Relaxed point defects in SrTeO4 (Pbcn)

Each is one defect in a periodic cell, named by the atoms that it adds and removes. Nearby atoms may have rearranged, and its site needn't be the most stable one. Unless it was free, the lattice is the bulk crystal's, which may come from another functional.

Te in place of one O atom (O63Sr16Te17, charge +3, atomic moments summing to 0.8 μB), loosely relaxed in r2SCAN:
96
Lattice="11.2008 0 0 5.6004 0 -10.0589 0 13.1505 0" pbc="T T T"
O 12.154 7.127 -9.772
O 6.533 7.367 -9.793
O 12.933 0.436 -9.654
O 7.303 0.629 -9.618
Te 8.298 3.664 -9.46
O 12.237 4.303 -9.434
O 7.196 11.028 -9.428
O 12.687 10.88 -9.278
Te 11.149 5.686 -8.91
Te 5.575 5.812 -8.878
Sr 13.966 8.702 -8.848
Sr 8.397 8.809 -8.791
Te 8.38 12.274 -8.763
Sr 11.368 2.02 -8.682
Te 13.942 12.118 -8.736
Sr 5.454 2.007 -8.478
O 9.787 4.291 -8.304
O 15.757 4.343 -8.315
O 9.625 11.008 -8.265
O 15.092 10.832 -8.087
O 10.079 7.024 -7.965
O 15.04 0.382 -7.864
O 9.432 0.6 -7.89
O 4.559 7.128 -7.876
O 12.169 5.921 -7.256
O 6.768 6.078 -7.271
O 7.355 12.624 -7.144
O 12.901 12.628 -7.109
O 12.904 2.251 -6.878
O 12.389 8.692 -6.935
O 6.835 8.805 -6.861
O 7.212 2.193 -6.681
Te 14.029 0.912 -6.281
Sr 14.07 4.402 -6.274
Te 11.174 7.449 -6.335
Te 5.682 7.491 -6.283
Sr 11.19 10.918 -6.281
Sr 5.585 10.966 -6.275
Te 8.461 0.906 -6.216
Sr 8.465 4.34 -6.008
O 4.146 2.158 -5.885
O 9.939 8.711 -5.812
O 9.704 2.163 -5.651
O 4.47 8.702 -5.6
O 4.733 5.927 -5.501
O 10.172 5.976 -5.452
O 9.487 12.578 -5.389
O 3.853 12.652 -5.276
O 6.759 7.055 -4.683
O 12.208 7.141 -4.687
O 7.441 0.535 -4.596
O 13.001 0.723 -4.624
O 7.196 10.974 -4.391
O 12.742 11.112 -4.285
O 7.021 4.322 -4.167
O 12.473 4.471 -4.221
Sr 5.709 2.084 -3.87
Te 5.727 5.593 -3.852
Te 11.131 5.707 -3.782
Sr 8.361 8.81 -3.826
Sr 2.787 8.88 -3.756
Te 8.432 12.189 -3.755
Te 2.741 12.381 -3.701
Sr 11.167 2.179 -3.63
O 4.52 4.218 -3.549
O 9.96 4.374 -3.262
O 9.648 10.902 -3.255
O 4.46 6.932 -2.969
O 10.02 7.141 -2.964
O 3.882 11.135 -2.98
O 9.499 0.466 -2.8
O 3.779 0.808 -2.753
Sr 2.82 4.833 -2.171
O 6.596 5.992 -2.151
O 12.052 6.103 -2.107
O 7.386 12.501 -2.121
O 1.608 12.879 -2.137
O 6.656 8.76 -1.974
O 12.234 8.843 -2.021
O 7.196 2.08 -1.796
O 1.654 2.507 -1.526
Te 5.506 7.466 -1.363
Sr 8.359 4.306 -1.314
Te 11.028 7.63 -1.339
Sr 11.196 11.035 -1.339
Te 8.411 0.812 -1.199
Te 2.72 1.003 -1.162
Sr 5.557 10.962 -1.169
O 4.244 8.692 -0.802
O 9.825 8.906 -0.792
O 9.6 2.089 -0.562
O 4.475 5.958 -0.447
O 9.99 6.188 -0.369
O 3.905 2.378 -0.35
O 9.408 12.464 -0.288
O 3.819 12.759 -0.342

Te in place of one O atom (O63Sr16Te17, charge +1, atomic moments summing to 0.9 μB), loosely relaxed in r2SCAN:
96
Lattice="11.2008 0 0 5.6004 0 -10.0589 0 13.1505 0" pbc="T T T"
O 12.181 7.137 -9.788
O 6.533 7.396 -9.79
O 12.908 0.455 -9.662
O 7.258 0.578 -9.668
Te 8.167 3.614 -9.518
O 12.348 4.309 -9.37
O 7.146 10.996 -9.384
O 12.701 10.869 -9.319
Te 5.649 5.653 -8.886
Te 11.196 5.697 -8.835
Sr 13.999 8.644 -8.757
Sr 8.374 8.771 -8.831
Te 13.929 12.124 -8.758
Te 8.342 12.257 -8.766
Sr 11.315 2.084 -8.708
Sr 5.424 2.057 -8.459
O 9.563 4.071 -8.266
O 15.646 4.34 -8.248
O 9.575 10.999 -8.22
O 15.101 10.856 -8.113
O 15.006 0.409 -7.892
O 9.399 0.597 -7.91
O 4.628 7.072 -7.906
O 10.175 7.302 -7.857
O 6.802 6.065 -7.207
O 12.359 6.155 -7.202
O 7.316 12.644 -7.147
O 12.889 12.616 -7.131
O 12.848 2.233 -6.853
O 6.869 8.806 -6.853
O 12.497 8.848 -6.77
O 7.192 2.221 -6.69
Te 14.006 0.905 -6.292
Sr 14.061 4.435 -6.321
Te 5.714 7.462 -6.325
Te 11.267 7.556 -6.278
Sr 5.59 10.923 -6.282
Te 8.434 0.925 -6.239
Sr 11.169 10.958 -6.25
Sr 8.487 4.392 -6.011
O 4.12 2.148 -5.885
O 9.684 2.163 -5.663
O 4.485 8.68 -5.656
O 10.075 8.789 -5.594
O 4.73 5.928 -5.492
O 10.241 6.008 -5.47
O 9.458 12.599 -5.389
O 3.858 12.633 -5.331
O 6.756 7.077 -4.672
O 7.412 0.554 -4.614
O 13.001 0.674 -4.629
O 12.255 7.146 -4.613
O 7.189 10.987 -4.374
O 12.776 11.067 -4.333
O 7.008 4.321 -4.198
O 12.468 4.471 -4.22
Sr 5.69 2.105 -3.875
Te 5.731 5.605 -3.859
Te 11.135 5.72 -3.773
Sr 2.777 8.848 -3.803
Sr 8.38 8.81 -3.785
Te 8.41 12.224 -3.753
Sr 11.185 2.206 -3.687
Te 2.778 12.321 -3.738
O 4.532 4.22 -3.543
O 9.948 4.378 -3.289
O 9.632 10.955 -3.226
O 3.945 11.059 -3.082
O 4.464 6.942 -2.982
O 10.007 7.122 -2.928
O 9.469 0.52 -2.812
O 3.812 0.686 -2.784
Sr 2.847 4.889 -2.196
O 6.598 5.984 -2.161
O 1.653 12.749 -2.162
O 12.039 6.072 -2.084
O 7.359 12.543 -2.128
O 6.643 8.749 -1.992
O 12.192 8.829 -2.047
O 7.183 2.124 -1.799
O 1.661 2.388 -1.735
Sr 8.382 4.361 -1.269
Te 5.495 7.461 -1.347
Te 11.026 7.605 -1.283
Sr 11.171 10.994 -1.3
Te 2.715 0.945 -1.202
Te 8.391 0.852 -1.201
Sr 5.561 10.936 -1.212
O 4.254 8.733 -0.817
O 9.802 8.892 -0.768
O 9.583 2.117 -0.553
O 4.469 6.011 -0.475
O 3.881 2.241 -0.389
O 3.777 12.659 -0.353
O 9.997 6.164 -0.348
O 9.388 12.491 -0.311

Te in place of one O atom (O63Sr16Te17, charge +5, atomic moments summing to 0.8 μB), loosely relaxed in r2SCAN:
96
Lattice="11.2008 0 0 5.6004 0 -10.0589 0 13.1505 0" pbc="T T T"
O 12.139 7.13 -9.806
O 6.527 7.285 -9.761
O 12.951 0.388 -9.669
O 7.281 0.688 -9.618
O 12.254 4.33 -9.416
O 12.692 10.847 -9.319
O 7.094 11.077 -9.318
Te 8.387 3.536 -9.017
Te 11.213 5.722 -8.854
Sr 13.971 8.654 -8.883
Sr 11.546 2.054 -8.773
Te 5.49 5.806 -8.824
Sr 8.373 8.765 -8.771
Te 13.972 12.066 -8.793
Te 8.375 12.288 -8.806
Sr 5.276 2.045 -8.634
O 15.645 4.352 -8.258
O 9.583 11.009 -8.275
O 15.14 10.771 -8.212
O 9.878 4.231 -8.102
O 15.112 0.288 -7.896
O 9.597 0.577 -7.947
O 10.137 7.035 -7.914
O 4.567 7.172 -7.821
O 7.706 2.589 -7.529
O 6.732 6.019 -7.237
O 12.259 5.959 -7.238
O 7.395 12.859 -7.187
O 12.973 12.571 -7.14
O 13.006 2.192 -6.912
O 12.482 8.714 -6.892
O 6.932 8.741 -6.753
Sr 5.608 10.953 -6.416
Te 14.108 0.838 -6.301
Te 8.673 0.915 -6.306
Te 11.259 7.485 -6.293
Sr 11.245 10.91 -6.345
Te 5.708 7.467 -6.22
Sr 14.078 4.339 -6.146
O 4.264 2.06 -5.924
O 10.016 8.743 -5.783
O 9.695 2.314 -5.731
Sr 8.456 4.543 -5.738
O 4.676 5.938 -5.473
O 10.251 6.017 -5.456
O 4.567 8.726 -5.513
O 9.584 12.65 -5.396
O 3.876 12.578 -5.259
O 7.492 0.774 -4.806
O 13.033 0.701 -4.656
O 6.765 6.916 -4.63
O 12.269 7.126 -4.64
O 7.202 11.12 -4.547
O 12.701 11.084 -4.288
O 6.861 4.197 -4.099
O 12.463 4.444 -4.146
Sr 8.325 8.839 -3.896
Sr 5.639 2.013 -3.752
Te 5.602 5.522 -3.818
Te 11.145 5.718 -3.759
Sr 2.791 8.862 -3.75
Te 8.415 12.276 -3.806
Te 2.706 12.34 -3.711
Sr 11.198 2.202 -3.635
O 4.339 4.173 -3.579
O 9.884 4.407 -3.362
O 9.561 10.97 -3.237
O 10.032 7.158 -2.96
O 9.412 0.574 -2.875
O 4.352 6.856 -2.916
O 3.824 11.123 -2.924
O 3.746 0.807 -2.723
O 7.285 12.615 -2.244
O 1.551 12.871 -2.158
O 6.462 5.887 -2.106
O 6.572 8.695 -2.055
Sr 2.76 4.737 -2.018
O 11.995 6.026 -2.04
O 12.274 8.786 -1.963
O 7.096 2.117 -1.669
O 1.635 2.496 -1.616
Te 5.441 7.425 -1.366
Sr 11.179 10.985 -1.359
Sr 8.337 4.35 -1.338
Te 11.021 7.606 -1.308
Te 8.361 0.832 -1.226
Te 2.634 1 -1.194
Sr 5.551 10.923 -1.193
O 4.208 8.651 -0.767
O 9.835 8.911 -0.796
O 9.572 2.116 -0.641
O 9.386 12.475 -0.389
O 3.76 12.762 -0.375
O 4.404 5.875 -0.302
O 9.915 6.22 -0.316
O 3.798 2.385 -0.116

Te in place of one O atom (O63Sr16Te17, charge -1, atomic moments summing to 0.8 μB), loosely relaxed in r2SCAN:
96
Lattice="11.2008 0 0 5.6004 0 -10.0589 0 13.1505 0" pbc="T T T"
O 6.539 4.214 -9.926
O 6.817 7.171 -9.934
O 7.448 10.903 -9.76
O 7.545 0.532 -9.649
O 13.095 0.718 -9.636
O 12.239 7.088 -9.592
O 12.889 11.101 -9.491
Sr 5.689 2.043 -9.192
O 12.394 4.389 -9.175
Te 5.722 5.594 -8.959
Sr 8.404 8.77 -8.9
Sr 13.986 8.838 -8.909
Te 8.557 12.084 -8.87
Sr 11.171 2.142 -8.774
Te 14.084 12.325 -8.804
Te 11.14 5.678 -8.697
O 9.791 10.787 -8.399
O 15.584 4.213 -8.291
O 15.258 11.028 -8.229
O 9.964 4.396 -8.051
O 15.631 7.29 -8.008
O 9.671 0.275 -7.898
O 10.098 7.192 -7.869
O 15.111 0.625 -7.829
O 7.428 12.21 -7.367
O 12.985 12.635 -7.209
O 6.967 2.957 -7.08
O 12.163 6.12 -7.1
O 6.769 9.007 -7.077
O 12.794 2.191 -6.881
O 12.377 8.876 -6.93
Te 5.606 7.639 -6.493
Te 5.619 4.068 -6.395
Sr 13.725 4.43 -6.385
Sr 11.166 11.085 -6.359
Te 8.436 0.822 -6.321
Te 11.163 7.649 -6.283
Te 13.975 0.923 -6.241
Sr 5.606 11.035 -6.238
Sr 8.832 4.26 -5.855
O 4.47 8.849 -5.655
O 9.986 8.927 -5.666
O 9.736 2.045 -5.649
O 3.914 2.191 -5.509
O 10.078 6.233 -5.371
O 3.78 12.572 -5.38
O 9.307 12.474 -5.342
O 4.312 5.832 -5.1
O 12.875 0.533 -4.657
O 12.214 7.206 -4.689
O 7.225 0.49 -4.549
O 6.669 4.269 -4.509
O 12.233 4.403 -4.455
O 6.721 6.985 -4.375
O 12.716 10.947 -4.373
O 7.004 10.929 -4.139
Te 11.138 5.752 -3.798
Sr 2.849 8.726 -3.829
Sr 8.323 8.749 -3.767
Te 2.728 12.197 -3.771
Te 5.554 5.702 -3.672
Te 8.254 12.232 -3.705
Sr 11.171 2.193 -3.596
Sr 5.545 2.094 -3.44
O 9.848 4.484 -3.312
O 3.925 10.929 -3.167
O 9.441 10.971 -3.065
O 3.811 0.498 -2.92
O 9.393 0.551 -2.901
O 4.619 4.305 -2.893
O 10.119 7.187 -2.876
O 4.517 7.108 -2.726
O 12.236 6.046 -2.254
O 1.154 8.836 -2.051
O 1.733 12.615 -2.141
O 6.616 5.915 -1.984
O 7.31 12.689 -2.018
O 1.64 2.147 -1.771
O 7.238 2.305 -1.753
O 6.905 8.684 -1.707
Te 2.881 0.87 -1.252
Te 8.435 0.983 -1.268
Sr 2.816 4.415 -1.325
Te 11.238 7.57 -1.313
Sr 5.637 10.898 -1.321
Sr 11.206 10.98 -1.322
Te 5.639 7.444 -1.169
Sr 8.428 4.461 -1.079
O 9.715 2.278 -0.908
O 4.121 2.168 -0.777
O 10.059 8.839 -0.677
O 4.472 8.761 -0.631
O 10.185 6.099 -0.412
O 3.987 12.594 -0.441
O 9.573 12.757 -0.333
O 4.514 6.006 -0.245

Te in place of one O atom (O63Sr16Te17, charge -3, atomic moments summing to 0.7 μB), loosely relaxed in r2SCAN:
96
Lattice="11.2008 0 0 5.6004 0 -10.0589 0 13.1505 0" pbc="T T T"
O 6.338 4.176 -10.014
O 7.352 0.451 -9.753
O 6.703 7.15 -9.762
O 7.387 10.887 -9.74
O 13.048 0.667 -9.601
O 12.065 7.26 -9.587
O 12.822 11.091 -9.365
Sr 5.518 1.976 -9.337
O 12.156 4.458 -9.345
Te 5.347 5.38 -8.984
Sr 8.362 8.761 -8.992
Sr 13.951 8.843 -8.962
O 15.019 4.276 -8.866
Te 8.402 12.133 -8.839
Sr 11.064 2.279 -8.678
Te 11.045 5.789 -8.707
Te 14.027 12.34 -8.729
O 9.677 10.884 -8.319
O 15.198 11.056 -8.123
O 9.853 4.572 -7.973
O 9.457 0.435 -7.909
O 15.061 0.68 -7.796
O 10.091 7.31 -7.784
O 15.379 7.264 -7.796
O 7.473 2.481 -7.74
O 7.248 12.38 -7.389
O 6.537 9.109 -7.324
O 12.219 6.169 -7.175
O 12.923 12.708 -7.146
O 12.403 8.967 -6.974
O 12.79 2.306 -6.905
Te 6.131 3.483 -6.624
Te 5.584 7.679 -6.561
Sr 14.005 4.528 -6.468
Te 8.387 1.004 -6.341
Te 11.286 7.693 -6.261
Sr 11.129 11.108 -6.268
Te 13.928 1.024 -6.224
Sr 5.588 11.088 -6.108
O 9.79 2.196 -5.816
Sr 8.825 4.472 -5.557
O 4.554 8.796 -5.488
O 10.11 8.923 -5.544
O 3.812 2.285 -5.431
O 9.265 12.511 -5.369
O 3.765 12.684 -5.375
O 4.926 5.234 -5.31
O 10.318 6.247 -5.327
O 12.454 7.271 -4.716
O 12.835 0.578 -4.647
O 7.057 6.731 -4.453
O 6.888 0.158 -4.397
O 12.536 4.477 -4.422
O 12.793 10.956 -4.372
O 7.143 10.656 -4.234
Te 11.423 5.804 -3.769
Te 8.204 12.12 -3.781
Te 2.745 12.262 -3.776
O 7.184 4.142 -3.694
Te 5.876 5.497 -3.658
Sr 5.575 2.124 -3.565
Sr 11.118 2.194 -3.606
Sr 8.423 8.643 -3.622
Sr 2.981 8.788 -3.591
O 10.139 4.527 -3.286
O 4.012 11.052 -3.185
O 9.522 10.969 -3.142
O 9.252 0.525 -2.987
O 4.7 7.052 -2.951
O 3.783 0.586 -2.881
O 10.362 7.246 -2.912
O 4.68 4.34 -2.799
O 1.234 6.135 -2.181
O 1.725 12.606 -2.165
O 6.683 6.035 -1.872
O 1.243 8.882 -1.858
O 7.393 12.417 -1.938
O 1.574 2.151 -1.802
O 7.038 2.085 -1.671
O 6.832 8.785 -1.683
Te 8.34 0.849 -1.301
Te 5.573 7.482 -1.263
Sr 11.174 11.006 -1.327
Te 2.813 0.895 -1.235
Sr 8.329 4.348 -1.193
Sr 2.817 4.397 -1.247
Te 11.286 7.584 -1.219
Sr 5.569 10.944 -1.192
O 9.616 2.188 -1.084
O 4.283 8.782 -0.924
O 10.033 8.867 -0.726
O 3.975 2.197 -0.628
O 10.089 6.172 -0.52
O 3.902 12.632 -0.379
O 4.381 6.152 -0.253
O 9.551 12.738 -0.272

Te in place of one Sr atom (O64Sr15Te17, charge +2), loosely relaxed in r2SCAN:
96
Lattice="11.2008 0 0 5.6004 0 -10.0589 0 13.1505 0" pbc="T T T"
O 7.286 0.649 -9.729
O 13.055 0.618 -9.675
O 6.752 6.772 -9.697
O 12.255 7.211 -9.691
O 6.646 3.944 -9.456
O 12.425 4.459 -9.375
O 7.143 11.001 -9.416
O 12.873 11.003 -9.427
Sr 8.369 8.781 -8.922
Sr 11.201 2.236 -8.805
Te 5.601 2.297 -8.805
Te 5.602 5.468 -8.803
Te 11.2 5.734 -8.804
Te 8.345 12.264 -8.82
Te 14.058 12.265 -8.792
Sr 14.031 8.784 -8.688
O 4.557 3.943 -8.152
O 9.976 4.459 -8.234
O 9.529 11.001 -8.184
O 15.26 11.003 -8.195
O 9.348 0.618 -7.938
O 15.116 0.653 -7.884
O 4.448 6.771 -7.911
O 10.146 7.212 -7.917
O 6.613 5.782 -7.213
O 12.23 6.093 -7.168
O 7.259 12.634 -7.203
O 13.016 12.625 -7.192
O 7.029 2.243 -7.092
O 6.682 8.596 -7.077
O 12.784 2.185 -6.83
O 12.394 8.84 -6.847
Te 8.271 0.951 -6.347
Sr 13.94 4.386 -6.302
Te 5.545 7.358 -6.329
Te 11.179 7.57 -6.287
Sr 5.586 10.899 -6.26
Sr 11.178 11.033 -6.271
Te 14.031 0.937 -6.247
Sr 8.452 4.464 -6.165
O 9.422 2.268 -5.777
O 4.305 8.637 -5.842
O 9.985 8.84 -5.675
O 3.973 2.225 -5.58
O 4.563 5.919 -5.376
O 10.115 6.117 -5.395
O 3.86 12.589 -5.395
O 9.396 12.704 -5.415
O 12.947 0.508 -4.674
O 7.294 0.653 -4.688
O 6.653 7.103 -4.747
O 12.21 7.173 -4.642
O 12.367 4.411 -4.459
O 7.198 11.044 -4.357
O 6.841 4.384 -4.256
O 12.785 10.929 -4.341
Sr 11.231 2.201 -3.939
Te 11.181 5.67 -3.819
Sr 2.8 8.753 -3.776
Sr 8.401 8.804 -3.775
Te 2.8 12.205 -3.776
Te 8.401 12.323 -3.775
Te 5.619 5.671 -3.733
Sr 5.571 2.201 -3.615
O 9.959 4.384 -3.296
O 4.015 10.928 -3.212
O 9.604 11.044 -3.194
O 4.433 4.412 -3.093
O 3.855 0.508 -2.88
O 9.51 0.655 -2.865
O 4.591 7.173 -2.907
O 10.147 7.101 -2.801
O 12.237 5.917 -2.174
O 6.685 6.117 -2.156
O 1.741 12.588 -2.158
O 7.406 12.705 -2.137
O 1.628 2.224 -1.974
O 6.817 8.838 -1.875
O 7.382 2.269 -1.779
O 1.295 8.636 -1.709
Sr 8.348 4.465 -1.385
Te 2.771 0.936 -1.308
Te 5.622 7.57 -1.263
Sr 11.216 10.899 -1.291
Sr 5.623 11.033 -1.282
Te 8.531 0.952 -1.207
Sr 2.861 4.384 -1.249
Te 11.257 7.359 -1.22
O 4.019 2.183 -0.724
O 4.407 8.841 -0.703
O 9.771 2.245 -0.459
O 10.12 8.597 -0.472
O 4.571 6.093 -0.382
O 3.786 12.623 -0.362
O 10.189 5.783 -0.335
O 9.543 12.636 -0.35

Te in place of one Sr atom (O64Sr15Te17, charge +1, atomic moments summing to 0.9 μB), loosely relaxed in r2SCAN:
96
Lattice="11.2008 0 0 5.6004 0 -10.0589 0 13.1505 0" pbc="T T T"
O 7.356 0.609 -9.758
O 13.029 0.621 -9.676
O 6.739 6.902 -9.744
O 12.253 7.187 -9.689
O 6.659 3.729 -9.535
O 12.425 4.435 -9.379
O 7.171 10.992 -9.419
O 12.856 11.004 -9.448
Sr 8.374 8.783 -8.867
Sr 11.199 2.221 -8.803
Te 5.595 2.301 -8.813
Te 5.604 5.55 -8.804
Te 11.202 5.709 -8.805
Te 8.371 12.263 -8.829
Te 14.026 12.266 -8.781
Sr 14.029 8.783 -8.738
O 9.976 4.437 -8.231
O 9.54 11 -8.162
O 15.226 10.995 -8.188
O 4.538 3.737 -8.091
O 9.373 0.616 -7.938
O 15.041 0.613 -7.855
O 4.462 6.894 -7.865
O 10.151 7.187 -7.92
O 12.242 6.068 -7.178
O 7.278 12.647 -7.213
O 12.946 12.6 -7.191
O 7.061 2.266 -7.06
O 6.682 5.96 -7.148
O 6.72 8.705 -6.984
O 12.392 8.828 -6.876
O 12.733 2.168 -6.784
Te 8.283 0.966 -6.356
Sr 13.974 4.357 -6.289
Te 5.581 7.422 -6.297
Te 11.192 7.551 -6.299
Sr 5.586 10.93 -6.263
Te 13.98 0.902 -6.233
Sr 8.437 4.465 -6.17
Sr 11.161 11.013 -6.241
O 9.446 2.27 -5.769
O 4.341 8.687 -5.769
O 9.99 8.814 -5.684
O 3.918 2.171 -5.527
O 4.572 5.95 -5.37
O 10.141 6.09 -5.413
O 3.818 12.544 -5.407
O 9.398 12.711 -5.417
O 12.914 0.455 -4.654
O 7.303 0.669 -4.69
O 6.642 7.142 -4.678
O 12.233 7.16 -4.67
O 12.384 4.411 -4.444
O 6.831 4.393 -4.26
O 12.776 10.889 -4.332
O 7.188 11.066 -4.339
Sr 11.243 2.204 -3.945
Te 11.194 5.677 -3.817
Sr 2.8 8.729 -3.776
Sr 8.401 8.827 -3.775
Te 2.798 12.16 -3.777
Te 8.403 12.345 -3.777
Te 5.609 5.679 -3.733
Sr 5.56 2.204 -3.608
O 9.973 4.39 -3.29
O 4.02 10.889 -3.22
O 9.615 11.065 -3.213
O 4.421 4.411 -3.106
O 3.884 0.454 -2.899
O 9.506 0.666 -2.859
O 10.155 7.136 -2.869
O 4.567 7.159 -2.878
O 12.23 5.95 -2.18
O 6.663 6.093 -2.138
O 1.779 12.543 -2.147
O 7.408 12.712 -2.135
O 1.682 2.168 -2.026
O 6.812 8.815 -1.867
O 7.368 2.275 -1.787
O 1.252 8.689 -1.787
Sr 8.367 4.47 -1.38
Te 2.819 0.898 -1.319
Sr 2.83 4.354 -1.265
Te 11.22 7.421 -1.253
Te 5.61 7.551 -1.251
Sr 11.214 10.929 -1.288
Sr 5.64 11.013 -1.313
Te 8.521 0.965 -1.198
O 4.068 2.162 -0.767
O 4.409 8.827 -0.673
O 10.08 8.703 -0.564
O 9.748 2.266 -0.488
O 10.124 5.955 -0.396
O 4.562 6.068 -0.373
O 3.851 12.594 -0.363
O 9.524 12.648 -0.336

One interstitial Sr atom (O128Sr33Te32, charge +2), relaxed in r2SCAN:
193
Lattice="11.2008 0 10.0589 -11.2008 0 10.0589 0 -13.1505 10.0589" pbc="T T T"
O 1.755 -0.467 2.876
Sr 0.006 -2.222 3.72
O -1.745 -0.618 4.666
O 3.849 -0.538 4.653
O 1.613 -2.198 5.645
O -4.014 -2.217 5.692
Te -0.042 -7.485 6.289
Sr -2.795 -4.388 6.28
Sr 2.803 -4.412 6.291
Te -2.794 -0.972 6.288
Te 2.804 -0.943 6.286
O 4.018 -2.221 6.833
O -1.586 -2.227 6.884
O -1.106 -6.032 7.174
O 0.968 -7.081 7.921
O -3.841 -0.608 7.909
O 1.76 -0.595 7.899
O 7.336 -0.592 7.901
O -4.399 -4.413 8.211
O 1.162 -4.382 8.187
Te -0.057 -5.63 8.793
Sr 5.584 -2.279 8.771
Sr -5.587 -2.22 8.842
Sr 0.018 -2.199 8.8
O 4.308 -4.514 9.317
O -1.244 -4.351 9.382
O 4.516 -7.277 9.744
O -1.121 -7.077 9.712
O -1.728 -0.635 9.703
O 3.846 -0.61 9.681
O 9.419 -0.64 9.687
O -7.341 -0.479 9.699
O -4.548 -6.056 10.418
O 1.008 -6.013 10.416
O 1.08 -8.771 10.504
O -4.408 -8.802 10.718
O 7.155 -2.287 10.701
O 1.591 -2.236 10.742
O -9.607 -2.077 10.723
O -3.966 -2.284 10.752
Sr 2.803 -10.081 11.301
Te -5.6 -7.518 11.312
Te -0.025 -7.48 11.279
Sr -2.794 -4.469 11.326
Sr 8.407 -4.477 11.299
Sr -8.394 -4.36 11.31
Sr 2.805 -4.43 11.314
Te -2.753 -1.021 11.342
Te 2.804 -0.965 11.315
Te 8.363 -1.028 11.297
Te -8.393 -0.822 11.318
Te 5.629 -7.488 11.357
Sr -0.309 -11.019 11.491
O -1.217 -8.764 11.874
O -1.557 -2.287 11.944
O 9.566 -2.298 11.889
O 4.008 -2.244 11.891
O -7.187 -2.08 11.918
O 4.516 -8.773 12.133
O -1.761 -12.757 12.203
O -6.623 -6.015 12.189
O 4.603 -6.015 12.219
O -1.002 -6.049 12.26
O 1.086 -7.272 12.892
O -4.526 -7.14 12.917
O 6.723 -7.091 12.925
O 1.764 -0.598 12.949
O 7.342 -0.628 12.934
O -3.81 -0.624 12.951
O -3.965 -11.026 13.217
O 1.641 -10.889 13.245
O -9.972 -4.413 13.231
O 6.863 -4.363 13.249
O 1.309 -4.51 13.315
O -4.362 -4.402 13.277
Te -2.789 -12.323 13.812
Sr -2.786 -8.807 13.812
Te -5.583 -5.68 13.814
Te 5.669 -5.634 13.842
Sr 5.6 -2.204 13.815
Te 2.805 -12.216 13.899
Te 0.08 -5.772 13.873
Sr 0.031 -2.273 13.854
Sr -5.589 -2.218 13.867
O -1.515 -11.052 14.289
Sr 2.891 -8.673 14.399
O -6.786 -4.419 14.433
O 4.456 -4.379 14.444
O 10.024 -4.412 14.422
O 3.969 -10.93 14.524
O -1.084 -4.49 14.515
O -6.602 -7.175 14.664
O -0.986 -7.242 14.735
O 10.169 -7.176 14.706
O 4.635 -7.076 14.721
O -1.722 -0.597 14.741
O 3.852 -0.61 14.731
O -3.808 -12.628 15.451
O 1.737 -12.593 15.466
O 1.144 -6.217 15.469
O -4.545 -6.061 15.459
O -10.165 -6.037 15.465
O 6.718 -6.037 15.46
O -4.306 -8.818 15.734
O 6.819 -8.796 15.776
O -3.997 -2.22 15.762
O 1.585 -2.217 15.803
O -9.928 -8.737 15.906
O 1.155 -8.903 15.959
Sr -5.528 -11.039 16.297
Te -5.552 -7.567 16.27
Te 5.651 -7.484 16.35
Sr -2.793 -4.417 16.341
Sr 2.809 -4.415 16.331
Te 2.809 -0.945 16.346
Sr -0.052 -11.036 16.414
Sr 5.633 -10.997 16.397
Te -0.036 -7.564 16.421
Te -2.794 -0.947 16.351
O -6.761 -8.904 16.698
O 4.337 -8.733 16.799
O 9.986 -8.796 16.916
O -1.598 -2.226 16.941
O -1.285 -8.812 16.961
O 3.989 -2.206 16.994
O -7.314 -12.604 17.225
O -1.762 -12.642 17.244
O 3.849 -12.634 17.229
O -6.734 -6.224 17.223
O -1.035 -6.055 17.24
O 4.582 -6.029 17.233
O -4.612 -7.261 17.963
O 1.019 -7.184 18.024
O 6.644 -7.177 17.99
O 1.764 -0.531 17.979
O -9.535 -10.923 18.177
O -4.493 -4.505 18.182
O 1.604 -11.01 18.281
O 7.2 -11.001 18.303
Sr -8.472 -8.661 18.286
O 1.218 -4.426 18.272
O -4.044 -11.044 18.394
Te -8.379 -12.221 18.793
Te -5.668 -5.781 18.82
Sr 0.009 -2.221 18.822
Te -2.783 -12.322 18.88
Te 2.814 -12.278 18.866
Te 8.383 -12.299 18.88
Sr -2.795 -8.809 18.896
Sr 2.801 -8.807 18.856
Sr 8.405 -8.806 18.87
Te 0.007 -5.684 18.882
Te 5.601 -5.678 18.872
O 4.029 -11.002 19.429
O -7.201 -10.903 19.441
O -1.204 -4.403 19.432
O -1.596 -11.031 19.469
O 9.581 -11.032 19.507
O 4.403 -4.403 19.47
O 4.552 -7.156 19.746
O -1.056 -7.141 19.778
O -4.587 -6.063 20.434
O -3.813 -12.739 20.492
O 7.337 -12.674 20.497
O 1.766 -12.639 20.487
O -9.402 -12.42 20.489
O 1.049 -6.032 20.505
O -4.387 -8.777 20.821
O 1.208 -8.794 20.773
Sr -5.284 -11.031 21.239
Sr 0.018 -11 21.394
Sr 5.597 -10.996 21.381
Te 0.014 -7.524 21.385
O -1.19 -8.8 21.973
O 4.399 -8.781 21.983
O -1.718 -12.677 22.264
O 3.856 -12.651 22.263
O -7.374 -12.422 22.263
O -1.029 -6.054 22.274
O 1.061 -7.168 23.012
O -3.952 -11.022 23.262
O 1.608 -10.994 23.324
Te -2.76 -12.297 23.884
Te 2.814 -12.281 23.885
Sr -2.788 -8.805 23.896
Sr 2.825 -8.809 23.922
Te 0.021 -5.683 23.883
O -1.568 -11.005 24.455
O 4.037 -11.023 24.464
O -3.823 -12.62 25.504
O 1.777 -12.625 25.523
Sr -0.016 -11 26.376
O -1.756 -12.629 27.319
